Relaxed structures: Fm-3m Pt(100) on C2/m Ni3Sn4(001)

3 cells of Pt(100) on 1 of Ni3Sn4(001), with [001] along [010]; the film is strained by +2.8% and +2.7% in the plane and −4.6% along its normal. The learned potential PET-MAD placed the film on the substrate, for up to three pairs of terminations. DFT then relaxed up to 6 Å on each side of the interface, with the rest of the substrate held and the rest of the film rigid, and the same atoms of each slab alone.

The interface (Ni9Pt18Sn12), relaxed in r2SCAN+rVV10:
39
Lattice="4.0406 0 0 -2.0203 6.0676 0 0 0 38.4" pbc="T T F"
Sn 2.02 2.15 7.116
Ni 0 0.564 7.204
Sn -0.002 5.04 7.576
Ni -0.001 2.737 8.625
Sn 0 0.365 9.651
Sn 2.019 3.193 10.174
Ni 0 4.867 10.341
Ni 2.02 5.277 11.974
Sn 2.02 0.915 12.09
Sn 0 3.708 12.721
Ni 0 1.363 13.662
Sn 2.02 5.085 14.604
Sn 2.02 1.81 15.235
Ni 0 3.517 15.351
Ni 2.019 3.906 17.049
Sn 0.001 5.582 17.056
Sn -0.002 2.351 17.697
Ni 2.021 6.033 18.59
Sn 2.023 3.767 19.802
Sn 2.022 0.304 20.132
Ni 0.003 2.05 20.195
Pt 0.001 4.175 21.73
Pt 0 0.092 21.971
Pt 2.019 2.174 22.003
Pt 2.021 0.091 23.875
Pt -0.001 2.181 23.875
Pt 2.021 4.175 23.869
Pt 2.019 2.141 25.746
Pt -0.002 0.134 25.751
Pt -0.003 4.166 25.759
Pt 2.018 0.123 27.591
Pt -0.003 2.145 27.591
Pt 2.018 4.168 27.591
Pt 0 0.123 29.463
Pt 2.02 2.145 29.463
Pt -0.001 4.168 29.463
Pt 2.02 0.124 31.288
Pt 0 2.147 31.288
Pt 2.02 4.169 31.288

The strained slab of Fm-3m Pt(100) alone (Pt18), relaxed in r2SCAN+rVV10:
18
Lattice="4.0406 0 0 -2.0203 6.0676 0 0 0 22.4" pbc="T T F"
Pt -0.007 0.133 6.602
Pt 2.014 2.154 6.602
Pt -0.007 4.177 6.602
Pt 2.013 0.132 8.424
Pt -0.007 2.155 8.424
Pt 2.013 4.177 8.424
Pt -0.008 0.132 10.275
Pt 2.013 2.154 10.276
Pt -0.008 4.177 10.275
Pt 2.012 0.132 12.135
Pt -0.008 2.154 12.135
Pt 2.012 4.177 12.135
Pt -0.006 0.132 14.007
Pt 2.014 2.155 14.007
Pt -0.006 4.177 14.007
Pt 2.015 0.133 15.832
Pt -0.006 2.156 15.832
Pt 2.015 4.178 15.832
